Relaxed surfaces of Ca3Al2O6 (R-3)

Miller indices refer to the conventional cell with roughly a = 10.8 Å, c = 26.7 Å. A slab's termination, or an adsorbate's site, needn't be the most stable one. Unless it was free, the lattice is the bulk crystal's, which may come from another functional.

A (01-12) slab (24 Al, 36 Ca and 72 O atoms), relaxed in r2SCAN with the first 56 atoms held:
132
Lattice="10.8209 0 0 0 10.8458 0 0 0 30.2988" pbc="T T F"
O 8.453 5.125 12.04
O 3.238 10.389 12.168
O 0.883 3.756 12.832
O 4.251 6.974 12.88
O 9.614 9.188 13.027
O 1.132 1.05 13.084
O 6.402 9.249 13.083
O 6.531 3.998 13.326
Ca 2.471 5.423 13.424
Ca 7.994 0 13.504
O 6.103 1.299 13.504
O 9.293 1.978 13.479
O 0.426 6.634 13.477
O 3.749 3.371 13.587
Al 7.763 5.241 13.632
O 7.013 6.815 13.645
Al 2.317 10.687 13.612
Al 0.17 2.423 13.691
Al 5.56 7.837 13.65
Al 5.378 2.827 13.906
Al 0.011 8.265 13.915
O 1.581 9.09 13.902
O 3.089 0.32 15.129
O 8.527 4.922 15.17
Ca 7.98 2.68 15.287
O 5.136 8.239 15.292
O 0.528 2.806 15.386
Ca 7.906 8.24 15.391
Ca 5.36 0 15.475
Ca 10.771 5.423 15.475
Ca 2.815 2.606 15.558
O 10.193 8.04 15.564
O 5.585 2.606 15.657
Ca 2.741 8.166 15.662
O 2.194 5.924 15.779
O 7.632 10.526 15.821
O 9.14 1.756 17.047
Al 10.709 2.581 17.034
Al 5.343 8.019 17.043
Al 8.404 0.159 17.338
Al 5.161 3.009 17.299
O 3.708 4.031 17.305
Al 2.958 5.604 17.317
Al 10.551 8.423 17.258
Ca 2.727 0 17.445
O 6.972 7.475 17.362
O 4.618 9.547 17.445
O 10.295 4.212 17.473
Ca 8.25 5.423 17.525
O 1.428 8.868 17.47
O 4.19 6.848 17.623
O 4.319 1.597 17.866
O 1.107 1.658 17.922
O 9.589 9.795 17.865
O 6.47 3.871 18.069
O 9.838 7.09 18.117
Ca 8.139 9.121 7.507
O 10.053 2.999 7.601
Ca 2.889 2.377 7.83
O 5.306 2.447 7.784
Ca 7.783 2.534 7.764
O 6.134 8.58 7.834
O 3.058 10.821 7.792
O 0.344 7.616 7.867
Ca 0.253 5.234 8.039
Ca 2.436 8.637 8.011
O 7.619 0.361 8.149
Ca 5.261 0.011 8.246
O 2.299 4.608 8.186
O 3.806 6.995 9.027
Al 10.63 2.623 9.248
Al 5.339 7.912 9.261
O 9.381 9.535 9.322
Al 10.63 8.273 9.411
Al 5.353 2.937 9.479
Al 3.141 5.415 9.49
Al 8.488 0.162 9.665
O 1.451 2.045 9.652
O 7.036 3.419 9.766
O 10.158 4.189 9.908
Ca 8.196 5.475 9.885
Ca 2.72 0.131 10.012
O 4.569 9.344 9.983
O 9.597 1.443 10.093
O 4.364 4.267 10.109
O 1.206 9.132 10.133
O 4.547 1.553 10.23
O 6.466 6.99 10.285
O 9.725 7.073 10.274
O 2.277 5.683 11.027
O 7.717 10.75 11.183
Ca 2.939 8.148 11.421
Ca 2.581 2.992 11.48
Ca 8.302 2.828 11.592
Ca 10.781 5.498 11.618
Ca 8.003 8.253 11.592
Ca 10.693 10.649 11.575
Ca 5.515 5.454 11.709
Ca 5.41 10.808 11.707
O 7.541 0.346 18.826
O 2.263 5.469 18.922
Ca 8.094 2.706 19.249
Ca 2.616 3.093 19.198
Ca 5.161 5.518 19.226
Ca 0.02 0.109 19.253
Ca 5.434 0.211 19.373
Ca 10.77 5.384 19.439
Ca 8.333 8.31 19.35
Ca 2.323 8.062 19.518
O 8.605 4.834 19.757
O 6.731 6.81 20.273
O 1.834 10.161 20.324
O 9.677 1.728 20.514
O 4.281 3.919 20.678
O 0.876 6.944 20.831
O 4.075 7.228 20.794
O 6.288 9.494 20.843
O 6.414 1.847 20.882
O 1.102 3.63 20.916
Al 5.606 7.948 20.9
O 9.935 9.515 20.882
Al 7.904 5.701 21.093
Ca 8.053 0.177 21.193
Al 5.789 3.372 21.319
Ca 2.526 5.5 21.312
Al 0.214 2.265 21.422
O 9.03 6.907 21.671
Al 10.483 7.884 21.708
Al 0.849 10.154 21.833
O 6.829 4.577 21.914
O 0.735 0.963 22.367
O 0.632 8.79 22.854

A (01-12) slab (24 Al, 36 Ca and 72 O atoms), relaxed in r2SCAN with the first 56 atoms held:
132
Lattice="10.8209 0 0 0 10.8458 0 0 0 30.2239" pbc="T T F"
O 8.453 5.125 11.924
O 3.238 10.389 12.051
O 0.883 3.756 12.715
O 4.251 6.974 12.763
O 9.614 9.188 12.911
O 1.132 1.05 12.967
O 6.402 9.249 12.966
O 6.531 3.998 13.209
Ca 2.471 5.423 13.308
Ca 7.994 0 13.387
O 6.103 1.299 13.388
O 9.293 1.978 13.362
O 0.426 6.634 13.36
O 3.749 3.371 13.471
Al 7.763 5.241 13.516
O 7.013 6.815 13.528
Al 5.56 7.837 13.533
Al 2.317 10.687 13.495
Al 0.17 2.423 13.575
Al 5.378 2.827 13.79
Al 0.011 8.265 13.799
O 1.581 9.09 13.785
O 3.089 0.32 15.012
O 8.527 4.922 15.054
Ca 7.98 2.68 15.17
O 5.136 8.239 15.175
O 0.528 2.806 15.269
Ca 7.906 8.24 15.274
Ca 5.36 0 15.358
Ca 2.815 2.606 15.441
Ca 10.771 5.423 15.358
O 10.193 8.04 15.447
O 5.585 2.606 15.541
Ca 2.741 8.166 15.546
O 2.194 5.924 15.662
O 7.632 10.526 15.704
O 9.14 1.756 16.931
Al 10.709 2.581 16.917
Al 5.343 8.019 16.926
Al 10.551 8.423 17.141
Al 8.404 0.159 17.221
Al 5.161 3.009 17.182
O 3.708 4.031 17.188
Al 2.958 5.604 17.2
O 6.972 7.475 17.245
Ca 2.727 0 17.328
O 4.618 9.547 17.328
O 10.295 4.212 17.356
Ca 8.25 5.423 17.408
O 1.428 8.868 17.354
O 4.19 6.848 17.506
O 4.319 1.597 17.75
O 9.589 9.795 17.749
O 1.107 1.658 17.805
O 6.47 3.871 17.952
O 9.838 7.09 18.001
Ca 8.416 8.808 7.425
O 0.204 3.022 7.544
O 10.661 7.877 7.623
O 6.304 8.444 7.703
Ca 2.562 3.171 7.8
Ca 5.652 10.678 7.755
Ca 2.096 7.885 7.86
O 7.834 0.27 7.967
Ca 8.487 2.494 7.991
Ca 10.687 5.331 8.031
O 4.461 1.795 8.059
O 2.052 5.529 8.065
Al 0.095 2.506 9.238
O 3.823 7.261 9.225
Al 5.443 8.041 9.199
Al 5.16 2.794 9.386
O 6.89 3.239 9.435
Al 10.479 8.185 9.363
O 4.249 4.323 9.455
Al 3.118 5.649 9.465
Al 8.509 0.054 9.589
O 9.911 1.115 9.615
O 4.901 9.706 9.631
O 1.73 2.127 9.685
O 9.814 3.83 9.696
O 9.098 9.246 9.65
Ca 3.173 0.341 9.804
Ca 7.981 5.349 9.764
O 9.857 6.656 9.885
O 1.145 8.934 9.959
O 6.428 7.003 10.274
O 4.589 1.895 10.767
O 2.361 5.689 11.027
O 7.733 0.386 11.08
Ca 10.721 5.34 11.534
Ca 2.761 8.146 11.475
Ca 10.78 10.573 11.459
Ca 7.956 2.685 11.611
Ca 5.32 5.419 11.608
Ca 8.015 8.015 11.65
Ca 5.481 0.003 11.661
Ca 2.613 2.704 11.693
O 7.453 0.507 18.614
O 2.153 5.474 18.725
Ca 2.683 3.072 19.088
Ca 2.548 7.971 19.146
Ca 8.103 2.723 19.209
Ca 5.302 0.213 19.309
Ca 5.444 5.679 19.279
Ca 8.146 8.26 19.275
Ca 10.711 5.435 19.388
Ca 0.193 10.74 19.358
O 8.352 5.102 19.633
O 2.491 10.244 19.55
O 6.415 9.499 20.431
O 9.844 1.648 20.522
O 4.116 7.105 20.483
O 4.394 4.001 20.566
O 1.005 7.067 20.597
O 9.619 9.373 20.586
O 6.467 1.897 20.792
O 1.118 3.747 20.754
O 6.636 7.037 20.801
Ca 8.025 0.15 20.968
Al 5.268 8.318 21.04
Ca 2.613 5.528 21.099
Al 0.525 2.204 21.156
Al 7.91 5.846 21.197
Al 5.865 3.415 21.274
Al 10.599 8.097 21.332
Al 2.441 10.209 21.338
O 1.695 1.007 21.505
O 9.334 6.833 21.601
O 4.044 9.509 21.696
O 6.964 4.54 21.936
O 1.1 9.185 21.93

A (0001) slab (24 Al, 36 Ca and 72 O atoms), relaxed in r2SCAN with the first 70 atoms held:
132
Lattice="10.8458 0 0 -5.4229 9.3928 0 0 0 32.5556" pbc="T T F"
Ca 0 0 11.946
Al 5.264 0.242 11.963
Al 8.004 4.438 11.963
Al 3 4.713 11.963
O -1.211 5.036 12.047
O 1.667 5.826 12.047
O -0.456 7.924 12.047
O 3.667 0.905 12.396
O 8.229 2.724 12.396
O 4.373 5.764 12.396
Ca 0 3.131 12.816
Ca -2.711 7.827 12.816
Ca 2.711 7.827 12.816
O 6.473 0.497 13.235
O 2.617 3.538 13.235
O 7.178 5.357 13.235
O 9.178 0.436 13.584
O 1.211 1.226 13.584
O 5.879 7.731 13.584
Al 7.846 1.549 13.668
Al 2.842 1.824 13.668
Al 5.581 6.02 13.668
Ca 0 6.262 13.685
O -0.501 4.181 14.822
O 2.052 6.869 14.822
O -1.552 7.736 14.822
Ca 0 0 15.1
Ca 5.349 0.079 15.201
O 3.765 1.805 15.176
O 7.401 2.358 15.176
Ca 8.103 4.593 15.201
Ca 2.817 4.721 15.201
O 5.103 5.23 15.176
Ca 5.423 3.131 16.221
Al -0.181 3.369 16.335
Al 2.596 7.551 16.335
Al -2.414 7.865 16.335
O -0.298 1.672 16.693
O 4.124 8.299 16.693
O -3.826 8.815 16.693
O 1.392 3.813 16.939
O -2.817 6.281 16.939
O 1.425 8.692 16.939
Ca 2.711 1.565 17.228
Ca 8.134 1.565 17.228
Ca 5.423 6.262 17.228
O -1.425 3.832 17.517
O 2.817 6.243 17.517
O -1.392 8.711 17.517
O 5.721 1.459 17.763
O 3.826 3.708 17.763
O 6.721 4.225 17.763
Al 2.414 4.658 18.121
Al -2.596 4.973 18.121
Al 0.181 9.154 18.121
Ca 0 0 18.235
O 8.868 0.773 19.281
O 1.658 1.326 19.281
Ca 0.074 3.052 19.256
O 5.743 7.294 19.281
Ca -2.817 7.803 19.256
Ca 2.743 7.931 19.256
Ca 5.423 3.131 19.356
O 1.552 4.788 19.634
O -2.052 5.655 19.634
O 0.501 8.342 19.634
Al 2.581 1.307 20.788
Al 8.423 1.582 20.788
Ca 0 6.262 20.771
Al 5.264 6.504 20.788
Ca 5.423 3.131 6.472
O 4.23 1.362 6.86
O 7.551 2.982 6.86
O 4.487 5.048 6.86
Al 2.743 1.291 7.637
Al 8.357 1.73 7.637
Al 5.169 6.372 7.637
O 7.786 0.205 8.117
O 1.707 2.547 8.117
O 6.775 6.641 8.117
Ca -2.144 4.833 8.587
Ca 2.31 5.119 8.587
Ca -0.166 8.833 8.587
O 2.66 0.023 8.757
O 9.496 2.291 8.757
O 4.113 7.078 8.757
O 0.137 4.531 9.052
O -1.568 7.009 9.052
O 1.431 7.246 9.052
Al 0.28 2.813 9.239
Al -3.127 7.744 9.239
Al 2.847 8.228 9.239
O 5.562 0.89 10.357
O 3.413 4.131 10.357
O 7.294 4.372 10.357
Ca 7.71 1.646 10.499
Ca 2.994 1.893 10.499
Ca 5.565 5.854 10.499
Ca 0 6.262 10.566
O 0.688 2.081 10.776
O -3.964 7.757 10.776
O 3.277 8.948 10.776
O 6.854 2.226 20.944
O 3.924 2.344 20.944
O 5.491 4.823 20.944
O -1.233 2.854 21.149
O 3.568 6.898 21.149
O -2.335 9.033 21.149
Ca 5.696 0.124 21.68
Ca 2.682 4.398 21.68
Ca 7.89 4.871 21.68
O 8.417 0.259 22.045
O 1.439 1.974 22.045
O 6.413 7.159 22.045
Al -0.034 2.911 22.506
Ca 5.423 3.131 22.463
O 0.464 4.596 22.504
O -1.674 6.693 22.504
O 1.21 7.496 22.504
Al 2.919 7.908 22.506
Al -2.885 7.967 22.506
Ca 0 0 23.399
O 5.47 1.214 23.613
O 3.739 4.048 23.613
O 7.06 4.131 23.613
O -0.778 2.088 23.848
Ca 0 6.262 23.808
O 4.003 7.675 23.848
O -3.225 9.022 23.848
Ca 3.274 1.65 23.871
Ca 7.78 2.01 23.871
Ca 5.215 5.732 23.871

A (11-20) slab (24 Al, 36 Ca and 72 O atoms), relaxed in r2SCAN with the first 55 atoms held:
132
Lattice="10.8209 0 0 -0.05 15.3206 0 0 0 25.8328" pbc="T T F"
O 7.629 7.965 11.008
O 7.532 3.307 11.052
O 7.704 11.094 11.21
O 3.089 14.974 11.188
Al 8.454 1.863 11.35
Al 8.394 9.503 11.327
Ca 0.179 3.869 11.434
Ca 5.41 0 11.508
Ca 2.777 1.97 11.508
Ca 5.334 3.785 11.508
Ca 7.906 5.61 11.508
Ca 5.385 7.66 11.508
Ca 2.865 9.711 11.508
Ca 5.437 11.536 11.508
Ca 7.994 13.35 11.508
Ca 10.592 11.451 11.582
Al 2.377 5.818 11.69
Al 2.317 13.458 11.667
O 7.682 0.346 11.828
O 3.067 4.226 11.807
O 3.142 7.356 12.009
O 3.238 12.014 11.964
O 9.639 2.391 12.559
O 4.91 9.658 12.719
O 4.668 1.97 12.807
O 1.146 5.512 12.933
O 9.143 9.49 12.9
O 1.085 10.255 13.06
O 6.402 12.929 13.105
O 6.319 5.018 13.176
O 9.614 12.873 13.166
O 1.581 13.748 13.264
O 1.478 1.996 13.486
O 9.184 5.773 13.56
Al 10.601 1.783 13.931
Al 10.596 9.485 13.922
Al -0.007 6.092 14.104
O 5.963 7.571 14.125
Al 0.011 13.761 14.089
O 5.136 15.138 14.115
Ca 7.906 15.237 14.114
Ca 2.791 0.188 14.188
Ca 2.693 3.83 14.22
Ca 8.103 3.83 14.22
Ca 2.668 11.49 14.22
Ca 8.078 11.49 14.22
O 10.243 0.089 14.314
Al 5.393 1.568 14.335
Ca 2.594 7.473 14.251
Ca 8.251 7.744 14.325
O 0.199 7.843 14.325
Al 5.324 9.22 14.35
Al 5.606 5.877 14.508
Al 5.56 13.496 14.517
O 7.022 1.887 14.879
O 1.085 5.273 7.724
O 6.906 13.219 7.792
O 7.008 2.071 8.048
O 7.151 5.81 8.14
O 4.086 5.393 8.174
O 0.186 11.894 8.21
O 7.127 9.703 8.286
O 3.773 13.154 8.343
Ca 2.695 7.052 8.379
Al 5.486 1.723 8.636
O 10.436 7.529 8.649
Ca 8.301 11.644 8.585
Ca 7.807 15.123 8.57
O 5.314 0.03 8.728
Ca 8.113 7.696 8.674
Al 5.45 13.507 8.694
O 0.596 15.052 8.673
Ca 8.076 3.867 8.783
Ca 2.576 3.982 8.786
Al 5.554 6.033 8.808
Al 5.549 9.446 8.838
Ca 2.443 11.481 8.772
O 5.051 7.8 8.902
Ca 2.947 15.059 8.922
Al 0.136 5.853 9.029
Al 0.037 13.367 9.109
Al 0.166 8.992 9.321
O 1.819 9.289 9.421
Al 0.077 1.137 9.465
O 4.197 2.372 9.539
O 9.214 13.557 9.632
O 4.453 10.431 9.669
O 9.271 1.472 9.779
O 1.173 2.339 9.935
O 9.702 5.03 9.942
O 1.538 5.866 10.162
O 9.769 9.784 10.185
O 5.989 13.458 10.365
O 5.802 5.698 10.504
O 1.143 12.962 10.459
O 3.892 5.695 14.914
O 3.713 9.421 15.037
O 6.644 10.027 15.21
O 9.982 2.682 15.251
O 9.769 10.075 15.348
O 4.198 2.268 15.366
O 4.242 12.77 15.397
O 7.005 13.548 15.587
O 0.637 5.65 15.714
O 0.395 13.341 15.788
O 6.53 5.243 15.897
O 2.423 0.37 16.482
O 8.551 7.151 16.605
O 2.092 11.03 16.584
Ca 0.056 0.345 16.69
O 2.28 3.46 16.728
Ca 5.662 11.379 16.741
Ca 2.501 13.312 16.742
Ca 5.94 3.103 16.755
Ca 2.704 5.695 16.83
Ca 0.077 7.895 16.775
O 2.333 7.938 16.804
Al 3.137 9.542 16.765
Al 3.25 1.966 16.899
Al 7.897 5.604 16.88
Ca 0.036 3.696 16.955
Ca 10.695 11.231 17.031
Al 8.04 13.507 16.97
Ca 8.186 9.482 17.242
O 8.116 11.859 17.375
O 8.689 14.99 17.424
O 8.306 4.095 17.566
O 4.525 9.949 17.715
O 4.582 2.109 18.006
O 10.098 9.424 18.066
O 10.556 1.89 18.176
Ca 8.567 1.787 18.289

A (12-32) slab (36 Al, 54 Ca and 108 O atoms), relaxed in r2SCAN with the first 76 atoms held:
198
Lattice="15.3207 0 0 -7.6074 17.1131 0 0 0 25.3092" pbc="T T F"
O -2.342 14.92 10.811
O 5.068 15.046 10.779
Ca 7.857 1.614 10.941
Ca 3.839 1.707 10.939
Ca 11.499 1.707 10.939
Ca -0.179 1.799 10.937
Ca 3.904 10.058 10.948
Ca -3.833 10.468 10.93
O 10.324 5.48 11.099
O 2.413 5.606 11.067
O 0.199 4.092 11.625
O -2.359 8.817 11.563
O 0.392 13.341 11.63
O 5.86 8.26 11.737
O -5.608 16.224 11.653
O 2.026 16.504 11.655
Al 1.906 12.452 11.837
Ca -1.926 12.903 11.821
Al -1.551 4.224 11.902
Al 6.119 4.178 11.902
O 7.769 4.85 11.89
Al 9.546 12.478 11.87
Ca 5.655 13.01 11.857
O 9.669 2.632 12.022
Al 1.843 4.362 12.139
Al 9.462 4.384 12.138
O 2.479 8.633 12.142
O 6.1 2.428 12.188
O -4.181 13.091 12.198
O 9.578 8.079 12.373
O 8.01 13.107 12.417
O 3.353 13.227 12.41
O 2.609 2.844 12.542
Ca 0.109 6.72 12.503
O 13.186 2.761 12.648
Ca -3.732 15.334 12.633
Ca 3.857 6.838 12.653
Ca 11.517 6.838 12.653
O 9.848 10.915 12.659
Ca 0.053 15.395 12.653
Ca 7.713 15.395 12.653
Ca 3.838 15.456 12.674
Ca 7.604 6.957 12.804
O 5.105 10.832 12.765
O 4.36 0.449 12.896
O 15.024 0.569 12.89
O -1.864 5.598 12.934
O 11.894 0.585 13.109
O 1.613 11.249 13.119
O 5.234 5.044 13.165
Al -1.749 9.292 13.169
Al 5.871 9.314 13.168
O -1.956 11.044 13.285
Al 13.488 1.198 13.437
O -0.056 8.826 13.417
Al 1.595 9.499 13.405
Al 9.264 9.452 13.405
Ca 2.059 0.666 13.45
Ca 9.639 0.773 13.486
Al 5.807 1.224 13.469
O 1.853 5.416 13.57
O 7.322 0.335 13.677
O 10.073 4.859 13.744
O 7.514 9.584 13.682
O -1.92 14.285 13.652
O 5.714 14.566 13.653
O 5.3 8.07 14.24
O -2.61 8.196 14.208
Ca 11.547 3.208 14.377
Ca 3.809 3.618 14.359
Ca 7.892 11.878 14.37
Ca -3.786 11.97 14.368
Ca 3.874 11.97 14.368
Ca -0.143 12.062 14.366
O -4.962 15.743 14.528
O 2.448 15.869 14.496
Ca 4.048 9.388 7.739
O -4.426 12.071 7.666
Ca 11.33 8.218 7.832
O 3.488 11.591 7.772
Ca -3.745 16.58 7.769
O 8.034 11.326 8.037
O 5.856 15.154 8.172
O -2.127 15.259 8.178
O 11.103 3.025 8.285
O 1.786 5.912 8.323
O 9.864 6.434 8.269
Ca 13.318 2.431 8.4
O 3.433 2.931 8.371
Al 9.621 2.247 8.504
O 0.227 2.922 8.501
O 0.354 11.679 8.45
Al 1.833 2.396 8.596
Ca 5.712 2.643 8.583
Al 9.721 11.257 8.592
O 8.044 2.903 8.707
Al 2.072 11.209 8.731
Ca 7.699 13.985 8.687
O -5.274 15.403 8.731
O -1.584 9.306 8.77
O 2.31 9.498 8.927
Al -1.125 10.929 8.906
Ca 4.123 13.766 8.899
Al 6.673 11.116 9.003
Ca -3.737 13.577 9.101
O 2.062 14.85 9.096
Ca 11.458 5.154 9.239
Ca 3.663 5.281 9.174
O 10.267 9.633 9.166
Ca 0.109 5.127 9.345
Ca 8.112 5.229 9.306
O 5.806 9.668 9.265
Ca 0.12 13.851 9.325
O 5.132 0.627 9.366
O 9.783 0.808 9.377
O 4.391 7.453 9.376
O -3.038 7.151 9.455
O 1.854 1.004 9.631
O 6.057 12.519 9.683
Al -1.762 16.113 9.687
Al 5.924 16.083 9.666
O 13.303 0.771 9.798
O 7.411 7.175 9.845
Ca 1.898 7.592 9.807
O -2.163 11.885 9.853
Al 5.928 8.005 9.986
Al -1.715 8.083 10.048
Al -6.023 16.338 10.007
Al 1.71 16.291 9.964
Ca 9.53 7.723 10.1
O 9.649 12.196 10.128
O 7.633 15.866 10.095
O -0.085 16.413 10.096
O 13.265 3.937 10.184
O 5.621 4.171 10.163
O 2.468 11.772 10.343
O -0.289 7.154 10.387
O 5.4 2.142 14.895
O 7.954 6.5 14.911
O 2.11 9.466 15.142
O 9.754 9.704 15.138
O 13.428 1.513 15.153
Al 9.429 5.626 15.239
Ca -2.429 6.032 15.199
O 0.219 14.295 15.191
O 7.783 14.868 15.206
Al 1.918 5.587 15.32
Ca 5.677 5.908 15.253
Al -1.581 14.43 15.339
Al 6.119 14.401 15.293
O 9.998 1.916 15.473
O 3.462 6.341 15.472
O -5.598 12.862 15.481
O 5.886 12.605 15.623
Al -5.823 14.672 15.622
Al 1.878 14.674 15.621
O 10.757 6.596 15.681
O 1.523 1.06 15.787
O 2.148 3.932 15.877
O 0.449 6.272 15.909
Ca -0.243 8.363 15.865
Ca 7.591 8.511 15.873
O -2.039 12.784 15.892
O 2.63 13.055 16.005
Ca 4.112 8.301 16.135
Ca -0.071 16.893 16.089
Ca 11.599 0.114 16.177
O 12.895 4.04 16.184
Ca -3.688 8.497 16.192
Al 8.785 2.771 16.312
O -1.946 15.818 16.253
Al 1.261 2.603 16.406
O 8.917 4.463 16.508
Ca -4.001 16.892 16.544
Al 5.66 2.456 16.639
O -0.298 10.713 16.575
O 5.353 15.299 16.576
Al 13.503 2.427 16.685
O 5.777 4.215 16.706
Ca 2.022 11.001 16.72
Al 5.888 11.262 16.701
Ca 7.693 16.68 16.711
O 7.461 10.661 16.84
Al -1.88 11.355 16.789
O 7.427 1.919 16.873
O 4.329 10.618 16.918
Ca 9.714 11.217 16.902
O -1.843 7.283 16.969
O 6.163 7.326 17.07
O -3.384 10.634 17.069
O 2.171 15.572 17.125
O -5.793 15.479 17.175
O -0.181 2.966 17.257
Ca -0.825 5.27 17.421
O 4.458 1.579 17.457
Ca 3.777 14.299 17.635
O 12.762 1.242 17.672
Ca 7.104 5.457 17.733
